Relaxed point defects in Mg3Si2Al6C8 (P21/c)

Each is one defect in a periodic cell, named by the atoms that it adds and removes. Nearby atoms may have rearranged, and its site needn't be the most stable one. Unless it was free, the lattice is the bulk crystal's, which may come from another functional.

C in place of one Mg atom (Al48C65Mg23Si16, charge -4), loosely relaxed in r2SCAN:
152
Lattice="0.0022 6.6266 -5.7066 0.0022 -6.6266 -5.7066 -22.3022 0 -0.0303" pbc="T T T"
Mg -14.067 0.805 -9.996
Mg -8.253 0.824 -9.974
C -18.082 -0.873 -9.08
Si -16.191 -0.908 -9.058
C -1.647 -0.944 -9.071
Al -20.234 -0.729 -9.117
C -18.173 2.423 -9.063
C -6.834 2.41 -9.075
Al -16.197 2.476 -9.108
Al -3.802 2.516 -9.1
C -12.48 -0.843 -9.045
Al -10.287 -0.848 -9.045
Al -4.224 -0.824 -9.002
C -6.69 -0.743 -8.963
Si -20.102 2.329 -9.005
C -12.502 2.469 -9.033
Al -10.287 2.469 -9.032
C -1.706 2.602 -8.877
C -20.626 -2.547 -8.25
C -15.614 0.71 -8.165
Al -18.471 -2.491 -8.105
Al -12.02 -2.505 -8.101
C -9.82 -2.505 -8.101
C -4.131 -2.492 -8.055
Si -2.22 -2.456 -8.105
Al -18.049 0.774 -8.107
Al -12.024 0.812 -8.086
C -9.842 0.806 -8.085
Al -2.114 0.792 -8.127
Si -6.112 0.889 -8.102
C -4.218 0.871 -8.093
Al -6.114 -2.499 -7.996
C -15.524 -2.437 -8.049
C -20.687 0.868 -7.96
Mg -22.294 -4.091 -7.49
Mg -14.058 -0.868 -7.162
Mg -14.094 2.462 -7.158
Mg -0.028 2.461 -7.222
Mg -14.053 -4.134 -7.116
Mg -8.268 -4.138 -7.111
Mg -8.233 -0.842 -7.133
Mg -0.083 -0.787 -7.141
Mg -8.245 2.458 -7.144
C -1.787 -2.373 -6.267
Si -20.101 -5.872 -6.21
C -1.754 -5.938 -6.162
C -18.18 -5.841 -6.226
Al -16.198 -5.824 -6.153
C -12.503 -5.819 -6.192
Al -10.278 -5.817 -6.188
C -6.834 -5.734 -6.238
Al -20.44 -2.542 -6.183
C -18.047 -2.494 -6.236
Si -16.189 -2.504 -6.2
C -12.468 -2.5 -6.193
Al -10.29 -2.495 -6.189
Al -16.18 0.718 -6.197
C -18.192 0.806 -6.193
C -12.518 0.813 -6.185
Al -10.281 0.811 -6.181
Al -3.987 0.811 -6.188
Si -20.109 0.869 -6.176
C -6.721 0.89 -6.237
Al -20.132 4.021 -6.223
C -18.065 4.103 -6.234
C -12.492 4.123 -6.183
Al -10.277 4.127 -6.185
Si -16.181 4.168 -6.225
Al -4.34 4.151 -6.158
C -1.553 4.229 -6.211
Al -3.815 -5.723 -6.104
C -6.873 -2.559 -6.119
Al -3.84 -2.584 -6.117
C -1.646 0.757 -6.112
C -6.645 4.061 -6.112
C -21.773 -3.723 -5.496
C -20.593 5.759 -5.383
Al -18.391 -4.134 -5.293
C -15.509 -4.089 -5.316
Al -18.423 -0.885 -5.286
Al -6.105 -0.866 -5.284
C -20.616 -0.714 -5.278
Al -17.919 2.46 -5.265
C -15.661 2.534 -5.31
Al -18.345 5.745 -5.278
Al -12.018 -4.163 -5.235
C -9.865 -4.16 -5.232
C -4.377 -4.15 -5.202
Al -1.296 -4.232 -5.166
Si -6.177 -4.147 -5.234
C -15.534 -0.94 -5.189
Si -2.19 -0.856 -5.218
Al -12.034 -0.842 -5.237
C -9.826 -0.839 -5.232
C -4.104 -0.846 -5.21
C -20.753 2.379 -5.199
Si -6.116 2.426 -5.233
Al -12.036 2.465 -5.241
C -9.817 2.47 -5.246
C -4.215 2.468 -5.227
Al -2.17 2.542 -5.228
C -15.561 5.695 -5.198
Al -12.03 5.783 -5.244
C -9.809 5.781 -5.24
C -4.101 5.799 -5.209
Si -2.177 5.765 -5.199
Al -6.104 5.886 -5.223
C -20.425 -4.394 -5.13
Mg -14.057 -2.522 -4.315
Mg -8.262 -2.513 -4.293
Mg -14.083 0.785 -4.278
Mg -8.214 0.796 -4.273
Mg -0.018 0.816 -4.343
Mg -14.06 4.134 -4.296
Mg -8.189 4.14 -4.275
Mg 0.003 4.203 -4.316
Mg -22.281 -2.301 -4.045
C -18.083 -0.876 -3.376
Si -16.187 -0.908 -3.376
C -1.575 -0.879 -3.38
Si -20.116 2.421 -3.394
C -6.694 2.411 -3.374
C -18.219 2.455 -3.36
Al -20.128 -0.79 -3.302
C -12.492 -0.844 -3.329
Al -10.293 -0.841 -3.33
C -6.656 -0.764 -3.268
Al -4.36 -0.81 -3.303
Al -16.179 2.534 -3.314
C -12.515 2.466 -3.338
Al -10.273 2.47 -3.347
Al -4.155 2.486 -3.308
C -1.631 2.564 -3.279
C -20.618 -2.628 -2.478
C -15.663 0.728 -2.462
Al -6.122 -2.568 -2.402
Al -18.307 -2.539 -2.434
Al -12.038 -2.501 -2.379
C -9.815 -2.495 -2.384
C -4.099 -2.462 -2.357
C -15.572 -2.441 -2.354
Al -17.953 0.791 -2.418
Al -12.024 0.818 -2.387
C -9.833 0.818 -2.39
Al -2.198 0.793 -2.403
Si -2.195 -2.415 -2.325
C -4.244 0.843 -2.328
C -20.737 0.891 -2.334
Si -6.13 0.859 -2.322
Mg -14.076 -0.835 -1.45
Mg -8.223 -0.82 -1.429
Mg -0.047 -0.678 -1.212

C in place of one Mg atom (Al48C65Mg23Si16, charge -6), loosely relaxed in r2SCAN:
152
Lattice="0.0022 6.6266 -5.7066 0.0022 -6.6266 -5.7066 -22.3022 0 -0.0303" pbc="T T T"
Al -12.553 -0.753 -10.702
Mg -0.013 0.779 -10.005
Mg -8.142 0.953 -9.995
C -14.079 -0.408 -9.31
C -1.563 -0.889 -9.089
Al -20.124 -0.833 -9.139
C -18.171 -0.836 -9.125
C -11.603 -0.762 -9.092
Al -9.819 -0.796 -9.07
Si -15.915 -0.745 -9.107
Si -20.185 2.422 -9.136
C -6.591 2.445 -9.119
C -18.317 2.455 -9.147
Al -4.336 -0.8 -9.022
C -6.485 -0.729 -8.967
Al -10.349 2.371 -8.974
Al -16.25 2.546 -9.019
C -12.465 2.546 -9.041
Al -3.954 2.511 -9.017
C -1.646 2.579 -8.957
Al -12.619 0.665 -8.407
C -20.839 -2.573 -8.178
Al -17.966 -2.46 -8.156
Al -12.109 -2.329 -8.225
C -9.418 -2.548 -8.079
Al -6.107 -2.521 -8.088
C -4.048 -2.451 -8.067
Si -2.156 -2.403 -8.079
Al -17.989 0.799 -8.143
Al -2.124 0.791 -8.077
C -20.853 0.899 -8.085
C -9.324 0.902 -8.089
Si -6.063 0.894 -8.068
C -4.154 0.863 -8.06
C -15.8 -2.493 -8.049
C -15.973 0.874 -8.031
Mg -14.224 -4.14 -7.279
Mg -0.024 -4.095 -7.168
Mg -22.232 -0.871 -7.187
Mg -22.266 2.541 -7.23
Mg -14.144 2.501 -7.156
Mg -8.259 -4.182 -7.129
Mg -14.28 -0.822 -7.077
Mg -8.157 -0.781 -7.058
Mg -8.271 2.533 -7.111
Al -10.344 0.841 -6.42
C -18.469 -5.811 -6.253
C -6.609 -5.655 -6.258
Al -20.141 -2.61 -6.263
C -12.503 -2.468 -6.284
Al -10.29 -2.508 -6.298
Si -20.214 0.845 -6.262
C -12.547 0.85 -6.305
C -18.207 4.132 -6.255
Si -16.318 4.141 -6.319
Si -20.256 -5.796 -6.208
C -12.796 -5.776 -6.224
Al -3.942 -5.797 -6.162
C -18.144 -2.525 -6.206
Si -16.247 -2.49 -6.185
Al -4.253 -2.472 -6.165
C -1.557 -2.388 -6.242
C -18.362 0.826 -6.214
Al -3.974 0.824 -6.154
C -6.592 0.894 -6.206
Al -4.323 4.136 -6.158
Al -20.191 4.231 -6.204
C -12.495 4.224 -6.169
C -1.548 4.223 -6.244
Al -10.212 -5.935 -6.097
C -1.686 -5.872 -6.116
C -6.552 -2.532 -6.095
C -1.619 0.753 -6.103
Al -16.344 0.853 -6.138
C -6.527 4.022 -6.134
Al -10.306 4.309 -6.115
Al -17.836 -4.292 -5.352
C -15.663 2.594 -5.391
C -15.869 5.679 -5.395
Al -12.095 -4.163 -5.27
C -15.668 -4.051 -5.255
Al -18.437 -0.853 -5.281
C -15.656 -0.921 -5.266
C -20.72 -0.776 -5.334
Al -12.043 -0.802 -5.332
C -9.83 -0.812 -5.305
Al -18.415 2.498 -5.262
Al -12.017 2.509 -5.297
C -9.85 2.501 -5.269
Al -2.122 2.542 -5.253
C -9.261 5.799 -5.304
C -20.95 5.876 -5.326
Al -17.865 5.894 -5.334
Al -6.154 5.857 -5.258
C -20.925 -4.217 -5.218
C -9.877 -4.174 -5.244
Si -6.026 -4.144 -5.234
C -4.138 -4.133 -5.221
Al -2.117 -4.082 -5.23
Si -2.133 -0.863 -5.223
Al -6.072 -0.781 -5.187
C -4.03 -0.835 -5.2
C -20.743 2.435 -5.21
Si -6.031 2.414 -5.218
C -4.141 2.48 -5.209
C -4.061 5.787 -5.22
Si -2.171 5.753 -5.217
Al -14.727 -5.879 -5.111
Mg -14.09 0.813 -4.352
Mg -8.343 0.859 -4.354
Mg -8.172 4.014 -4.363
Mg -14.282 4.076 -4.437
Mg -22.231 -2.474 -4.31
Mg -14.079 -2.521 -4.29
Mg -8.35 -2.544 -4.289
Mg -22.282 0.831 -4.329
Mg -22.274 4.189 -4.292
Si -16.254 -0.863 -3.458
Al -16.268 2.475 -3.5
C -1.567 -0.899 -3.379
C -18.153 -0.822 -3.371
C -12.504 -0.797 -3.39
Al -10.352 -0.816 -3.382
C -6.646 2.405 -3.411
C -12.506 2.539 -3.369
Al -4.197 -0.803 -3.296
Al -20.172 -0.718 -3.324
C -18.3 2.443 -3.334
Si -20.184 2.454 -3.281
Al -3.904 2.518 -3.309
Al -10.293 2.556 -3.313
C -1.668 2.591 -3.267
C -6.606 -0.726 -3.239
C -15.678 0.758 -2.702
C -20.719 -2.543 -2.493
Al -18.428 -2.511 -2.467
C -9.81 -2.458 -2.395
Al -6.081 -2.516 -2.408
C -4.043 -2.453 -2.353
C -15.665 -2.394 -2.416
Al -12.034 -2.45 -2.368
Si -2.151 -2.439 -2.359
C -9.893 0.828 -2.368
Al -2.123 0.806 -2.382
C -20.942 0.91 -2.37
Al -12.07 0.864 -2.369
Si -6.059 0.902 -2.382
C -4.163 0.863 -2.369
Al -17.757 0.807 -2.29
Mg -14.27 -0.771 -1.603
Mg -8.245 -0.824 -1.537
Mg -0.033 -0.789 -1.392

C in place of one Mg atom (Al48C65Mg23Si16, charge +1, atomic moments summing to 0.5 μB), loosely relaxed in r2SCAN:
152
Lattice="0.0022 6.6266 -5.7066 0.0022 -6.6266 -5.7066 -22.3022 0 -0.0303" pbc="T T T"
Mg -0.011 0.771 -10.088
Mg -8.221 0.972 -10.019
Al -20.186 -0.903 -9.186
Si -20.153 2.42 -9.16
Si -16.234 -1.016 -9.142
C -18.111 -0.899 -9.109
C -1.513 -0.897 -9.096
C -18.195 2.384 -9.126
Al -16.136 2.423 -9.142
C -6.686 2.446 -9.092
Al -4.288 -0.797 -9.014
C -13.019 -0.709 -9.01
Al -10.062 -0.706 -9.025
C -6.622 -0.718 -8.968
Al -3.945 2.516 -9.016
Al -10.281 2.612 -9.041
C -1.615 2.576 -8.974
C -12.394 2.657 -8.996
C -13.994 0.233 -8.677
C -15.34 0.542 -8.339
C -20.671 -2.632 -8.231
Al -18.377 -2.565 -8.171
Al -18.452 0.746 -8.182
C -15.629 -2.499 -8.087
Al -6.094 -2.504 -8.092
Al -12.067 -2.419 -8.103
C -9.918 -2.378 -8.104
C -4.044 -2.446 -8.068
Si -2.14 -2.421 -8.078
C -20.645 0.837 -8.114
Al -2.126 0.789 -8.108
C -9.814 0.936 -8.086
Si -6.086 0.91 -8.073
C -4.181 0.865 -8.07
Al -12.063 0.957 -8.108
Mg -0.004 -4.161 -7.193
Mg -22.287 -0.844 -7.158
Mg -0.001 2.503 -7.194
Mg -13.989 2.597 -7.156
Mg -14.078 -4.159 -7.113
Mg -8.227 -4.142 -7.092
Mg -8.177 -0.749 -7.065
Mg -8.25 2.563 -7.108
Mg -14.104 -1.066 -6.872
Si -20.138 -5.826 -6.253
C -18.248 -5.845 -6.262
C -18.155 -2.524 -6.267
Si -16.272 -2.507 -6.265
C -18.206 0.778 -6.287
C -18.142 4.07 -6.291
Si -16.245 4.085 -6.306
Al -16.124 -5.882 -6.182
Al -3.918 -5.794 -6.163
C -12.455 -5.721 -6.24
Al -10.31 -5.714 -6.195
C -6.696 -5.692 -6.237
Al -20.174 -2.587 -6.241
Al -4.269 -2.476 -6.166
C -12.495 -2.43 -6.179
Al -10.309 -2.442 -6.175
C -1.52 -2.403 -6.245
Al -16.201 0.73 -6.242
Si -20.16 0.831 -6.224
Al -3.933 0.83 -6.169
C -12.471 0.885 -6.177
Al -10.278 0.894 -6.185
C -6.699 0.933 -6.234
Al -20.159 4.08 -6.242
Al -4.287 4.148 -6.161
C -1.527 4.221 -6.246
C -1.638 -5.875 -6.126
C -6.616 -2.532 -6.12
C -1.612 0.75 -6.131
C -6.608 4.089 -6.115
C -12.502 4.241 -6.139
Al -10.29 4.248 -6.145
C -15.729 -4.075 -5.389
C -20.665 -0.785 -5.36
C -15.67 2.491 -5.39
C -20.758 5.83 -5.387
Al -17.979 -4.195 -5.331
C -15.62 -0.962 -5.256
Al -18.363 -0.877 -5.317
Al -18.057 2.431 -5.32
Al -2.129 2.538 -5.257
C -15.758 5.592 -5.284
Al -18.108 5.739 -5.336
C -20.78 -4.27 -5.248
Si -6.069 -4.158 -5.22
Al -12.099 -4.131 -5.197
C -9.766 -4.071 -5.239
C -4.176 -4.139 -5.217
Al -2.125 -4.084 -5.245
Si -2.14 -0.875 -5.226
Al -11.992 -0.767 -5.217
C -9.782 -0.772 -5.247
Al -6.079 -0.75 -5.233
C -4.041 -0.829 -5.211
C -20.754 2.36 -5.248
Al -12.008 2.549 -5.234
Si -6.073 2.458 -5.22
C -4.178 2.481 -5.217
C -9.802 2.566 -5.24
Si -2.149 5.749 -5.222
C -4.048 5.797 -5.21
Al -12.147 5.95 -5.191
C -9.843 5.898 -5.206
Al -6.096 5.879 -5.24
Mg -14.148 4.084 -4.383
Mg 0 -2.515 -4.26
Mg -8.213 -2.45 -4.314
Mg -14.056 0.824 -4.291
Mg -0.016 0.78 -4.329
Mg -8.225 0.902 -4.267
Mg -8.174 4.137 -4.325
Mg -0.01 4.098 -4.286
Mg -14.047 -2.519 -4.247
C -18.112 -0.91 -3.413
Si -16.217 -0.944 -3.41
C -1.522 -0.899 -3.393
Al -20.166 -0.82 -3.374
Si -20.157 2.361 -3.4
C -18.251 2.392 -3.413
C -6.699 2.446 -3.383
Al -16.213 2.454 -3.382
Al -4.286 -0.795 -3.305
C -12.496 -0.74 -3.334
Al -10.231 -0.742 -3.336
C -6.602 -0.713 -3.265
Al -3.921 2.519 -3.312
C -12.532 2.563 -3.349
Al -10.271 2.565 -3.343
C -1.628 2.576 -3.276
C -20.664 -2.621 -2.529
Al -18.357 -2.574 -2.484
C -15.687 0.678 -2.501
C -15.584 -2.496 -2.407
Al -6.096 -2.501 -2.388
C -4.048 -2.446 -2.359
Si -2.148 -2.423 -2.368
Al -17.971 0.747 -2.444
Al -2.133 0.788 -2.399
C -20.784 0.851 -2.383
Al -12.006 0.908 -2.41
C -9.774 0.92 -2.393
Si -6.074 0.911 -2.366
C -4.18 0.871 -2.361
C -9.755 -2.371 -2.344
Al -11.977 -2.343 -2.349
Mg -14.073 -0.799 -1.471
Mg -8.22 -0.745 -1.468
Mg -0.006 -0.811 -1.409

C in place of one Mg atom (Al48C65Mg23Si16, charge -1, atomic moments summing to 0.6 μB), loosely relaxed in r2SCAN:
152
Lattice="0.0022 6.6266 -5.7066 0.0022 -6.6266 -5.7066 -22.3022 0 -0.0303" pbc="T T T"
Mg -14.042 0.749 -9.961
Mg -8.234 0.848 -9.985
C -18.108 -0.91 -9.062
Si -16.21 -0.944 -9.054
C -1.588 -0.906 -9.083
Al -20.224 -0.769 -9.084
C -6.795 2.445 -9.094
Al -3.838 2.565 -9.092
C -12.508 -0.851 -9.041
Al -10.28 -0.847 -9.044
Al -4.308 -0.78 -9.021
C -6.641 -0.711 -8.979
C -18.207 2.382 -9.049
Al -16.172 2.459 -9.014
C -12.54 2.458 -9.033
Al -10.277 2.466 -9.036
Si -20.087 2.297 -8.899
C -1.666 2.67 -8.92
C -20.666 -2.601 -8.212
Al -2.118 0.824 -8.164
Al -18.408 -2.549 -8.123
Al -12.022 -2.512 -8.095
C -9.827 -2.501 -8.095
C -4.11 -2.444 -8.079
Si -2.215 -2.406 -8.142
Al -17.987 0.728 -8.088
C -15.671 0.675 -8.147
Al -12.022 0.805 -8.082
C -9.84 0.807 -8.087
Si -6.101 0.933 -8.11
C -4.196 0.912 -8.113
C -15.607 -2.464 -8.021
Al -6.107 -2.484 -8.015
C -20.716 0.828 -7.942
Mg -0.053 -4.103 -7.461
Mg -14.048 -0.886 -7.157
Mg -0.105 -0.734 -7.181
Mg -0.063 2.466 -7.203
Mg -14.049 -4.148 -7.114
Mg -8.256 -4.118 -7.109
Mg -8.224 -0.83 -7.142
Mg -14.039 2.463 -7.116
Mg -8.241 2.478 -7.147
Si -20.058 -5.956 -6.266
Al -20.254 -2.459 -6.252
C -1.73 -2.339 -6.281
C -6.701 0.926 -6.253
C -18.192 -5.88 -6.219
Al -16.162 -5.935 -6.179
C -1.707 -5.857 -6.185
C -12.546 -5.823 -6.186
Al -10.268 -5.815 -6.186
C -6.796 -5.693 -6.249
C -18.186 -2.564 -6.2
Si -16.229 -2.503 -6.206
C -12.516 -2.509 -6.185
Al -10.288 -2.497 -6.186
Al -3.868 -2.51 -6.152
Al -16.177 0.708 -6.17
Si -20.126 0.823 -6.163
C -18.215 0.765 -6.182
C -12.54 0.808 -6.181
Al -10.269 0.809 -6.181
Al -4.007 0.857 -6.207
Al -20.14 3.991 -6.207
C -18.076 4.064 -6.222
Si -16.189 4.122 -6.204
C -12.501 4.116 -6.185
Al -10.274 4.127 -6.187
Al -4.327 4.194 -6.17
C -1.539 4.28 -6.232
Al -3.842 -5.701 -6.139
C -6.836 -2.534 -6.129
C -1.63 0.802 -6.142
C -6.637 4.098 -6.125
C -21.677 -3.874 -5.411
C -20.581 5.745 -5.363
Al -17.938 -4.227 -5.255
C -15.713 -4.127 -5.305
C -20.687 -0.773 -5.262
Al -6.103 -0.827 -5.3
Al -17.957 2.422 -5.256
C -15.668 2.5 -5.295
Al -2.177 2.582 -5.255
Al -18.34 5.697 -5.257
Al -6.102 5.917 -5.255
Al -12.023 -4.172 -5.231
C -9.869 -4.158 -5.235
Si -6.136 -4.113 -5.248
C -4.303 -4.102 -5.225
Al -1.6 -4.118 -5.206
C -15.622 -0.988 -5.186
Al -18.331 -0.898 -5.245
Al -12.032 -0.845 -5.237
C -9.832 -0.842 -5.235
C -4.086 -0.801 -5.227
Si -2.186 -0.796 -5.23
C -20.748 2.345 -5.18
Al -12.019 2.459 -5.233
C -9.821 2.469 -5.241
Si -6.106 2.465 -5.242
C -4.207 2.512 -5.243
C -15.581 5.648 -5.177
Al -12.024 5.779 -5.242
C -9.814 5.783 -5.24
C -4.071 5.844 -5.223
Si -2.154 5.817 -5.191
C -20.6 -4.568 -5.041
Mg -0.05 0.829 -4.356
Mg -14.045 -2.521 -4.301
Mg -8.25 -2.503 -4.306
Mg -14.052 0.789 -4.262
Mg -8.208 0.818 -4.277
Mg -14.031 4.113 -4.31
Mg -8.188 4.148 -4.289
Mg -0.022 4.213 -4.313
Mg -0.01 -2.274 -4.018
Si -16.198 -0.951 -3.351
C -1.555 -0.831 -3.394
Si -20.127 2.377 -3.376
C -18.231 2.408 -3.353
C -6.693 2.445 -3.387
C -18.099 -0.908 -3.345
Al -20.135 -0.821 -3.297
C -12.516 -0.848 -3.329
Al -10.288 -0.841 -3.333
Al -4.38 -0.772 -3.322
C -6.639 -0.729 -3.283
Al -16.18 2.495 -3.321
C -12.539 2.463 -3.334
Al -10.263 2.47 -3.339
Al -4.119 2.527 -3.328
C -1.634 2.601 -3.304
C -20.624 -2.656 -2.469
C -15.685 0.686 -2.461
Al -18.32 -2.565 -2.415
Al -12.026 -2.511 -2.387
C -9.823 -2.498 -2.388
Al -6.12 -2.529 -2.407
C -4.086 -2.416 -2.369
Al -17.922 0.761 -2.417
Al -12.026 0.815 -2.379
C -9.839 0.814 -2.387
Al -2.208 0.831 -2.435
C -4.232 0.881 -2.353
C -15.584 -2.47 -2.331
Si -2.195 -2.352 -2.34
C -20.755 0.865 -2.321
Si -6.123 0.9 -2.344
Mg -14.031 -0.881 -1.457
Mg -8.219 -0.803 -1.439
Mg -0.062 -0.674 -1.234

C in place of one Mg atom (Al48C65Mg23Si16, charge -3, atomic moments summing to 0.5 μB), loosely relaxed in r2SCAN:
152
Lattice="0.0022 6.6266 -5.7066 0.0022 -6.6266 -5.7066 -22.3022 0 -0.0303" pbc="T T T"
Mg -14.061 0.789 -9.99
Mg -8.248 0.834 -9.974
C -18.091 -0.883 -9.086
Si -16.198 -0.926 -9.066
C -1.625 -0.926 -9.065
Al -20.228 -0.737 -9.114
C -18.186 2.402 -9.054
C -6.826 2.424 -9.074
Al -16.195 2.472 -9.095
Al -3.806 2.538 -9.093
C -12.495 -0.848 -9.044
Al -10.286 -0.849 -9.044
Al -4.247 -0.805 -9.001
C -6.672 -0.731 -8.963
Si -20.105 2.308 -8.958
C -12.516 2.463 -9.033
Al -10.287 2.467 -9.031
C -1.696 2.631 -8.881
C -20.631 -2.566 -8.267
C -15.646 0.696 -8.165
Al -18.447 -2.513 -8.135
Al -12.022 -2.508 -8.099
C -9.824 -2.504 -8.099
C -4.119 -2.473 -8.053
Si -2.214 -2.438 -8.11
Al -17.995 0.753 -8.105
Al -12.028 0.806 -8.084
C -9.845 0.805 -8.085
Al -2.115 0.81 -8.134
Si -6.107 0.907 -8.099
C -4.211 0.89 -8.092
C -15.566 -2.452 -8.041
Al -6.11 -2.488 -7.992
C -20.715 0.847 -7.953
Mg -22.297 -4.087 -7.509
Mg -14.064 -0.884 -7.158
Mg -0.087 -0.758 -7.159
Mg -0.045 2.462 -7.206
Mg -14.054 -4.137 -7.111
Mg -8.265 -4.13 -7.107
Mg -8.23 -0.836 -7.132
Mg -14.082 2.458 -7.15
Mg -8.244 2.466 -7.143
Si -20.08 -5.888 -6.251
C -1.756 -2.358 -6.261
C -18.18 -5.865 -6.238
Al -16.191 -5.854 -6.16
C -1.726 -5.893 -6.155
C -12.516 -5.821 -6.191
Al -10.276 -5.817 -6.187
C -6.825 -5.718 -6.236
Al -20.347 -2.538 -6.244
C -18.123 -2.53 -6.235
Si -16.222 -2.521 -6.202
C -12.484 -2.503 -6.191
Al -10.29 -2.497 -6.187
Al -16.18 0.706 -6.188
Si -20.12 0.841 -6.182
C -18.205 0.782 -6.196
C -12.531 0.809 -6.184
Al -10.278 0.81 -6.18
Al -3.985 0.83 -6.187
C -6.716 0.905 -6.236
Al -20.136 4.014 -6.22
C -18.07 4.084 -6.234
Si -16.185 4.148 -6.223
C -12.498 4.119 -6.184
Al -10.278 4.127 -6.185
Al -4.333 4.172 -6.156
C -1.547 4.254 -6.207
Al -3.815 -5.7 -6.103
Al -3.841 -2.558 -6.117
C -6.866 -2.545 -6.117
C -1.642 0.777 -6.115
C -6.641 4.078 -6.111
C -21.724 -3.795 -5.488
C -20.582 5.77 -5.386
Al -18.327 -4.188 -5.278
C -15.562 -4.102 -5.319
Al -18.401 -0.897 -5.277
Al -6.102 -0.85 -5.283
C -20.648 -0.759 -5.284
Al -17.936 2.439 -5.273
C -15.663 2.516 -5.313
Al -18.345 5.726 -5.282
Al -12.018 -4.166 -5.234
C -9.868 -4.16 -5.232
Al -1.351 -4.166 -5.168
Si -6.169 -4.131 -5.232
C -4.362 -4.126 -5.2
C -15.575 -0.967 -5.194
Al -12.034 -0.844 -5.237
C -9.83 -0.84 -5.232
C -4.094 -0.828 -5.208
Si -2.184 -0.831 -5.21
C -20.748 2.361 -5.204
Si -6.112 2.442 -5.233
Al -12.034 2.461 -5.24
C -9.82 2.469 -5.244
C -4.212 2.488 -5.226
Al -2.174 2.561 -5.226
C -15.567 5.677 -5.197
Al -12.03 5.78 -5.244
C -9.812 5.781 -5.239
C -4.085 5.823 -5.208
Si -2.164 5.792 -5.185
Al -6.1 5.902 -5.228
C -20.459 -4.422 -5.099
Mg -14.058 -2.529 -4.321
Mg -8.26 -2.508 -4.292
Mg -14.071 0.784 -4.272
Mg -8.21 0.803 -4.272
Mg -0.031 0.818 -4.345
Mg -14.049 4.125 -4.306
Mg -8.187 4.146 -4.276
Mg -0.005 4.212 -4.312
Mg -22.276 -2.305 -4.033
C -18.092 -0.893 -3.372
Si -16.193 -0.929 -3.374
C -1.56 -0.86 -3.374
Si -20.115 2.402 -3.406
C -18.221 2.432 -3.369
C -6.685 2.425 -3.371
Al -20.131 -0.807 -3.304
C -12.504 -0.845 -3.33
Al -10.293 -0.841 -3.33
Al -4.364 -0.793 -3.301
C -6.648 -0.748 -3.267
Al -16.178 2.518 -3.327
C -12.526 2.465 -3.337
Al -10.27 2.47 -3.345
Al -4.161 2.503 -3.307
C -1.622 2.582 -3.283
C -20.621 -2.64 -2.473
C -15.675 0.71 -2.468
Al -18.311 -2.553 -2.431
Al -6.118 -2.552 -2.399
C -15.581 -2.455 -2.352
Al -12.039 -2.504 -2.382
C -9.821 -2.496 -2.384
C -4.093 -2.442 -2.354
Al -17.93 0.775 -2.429
Al -12.026 0.817 -2.385
C -9.836 0.817 -2.389
Al -2.197 0.816 -2.406
Si -2.192 -2.39 -2.321
C -20.742 0.884 -2.344
Si -6.126 0.873 -2.319
C -4.235 0.859 -2.325
Mg -14.066 -0.851 -1.455
Mg -8.221 -0.813 -1.428
Mg -0.052 -0.672 -1.216
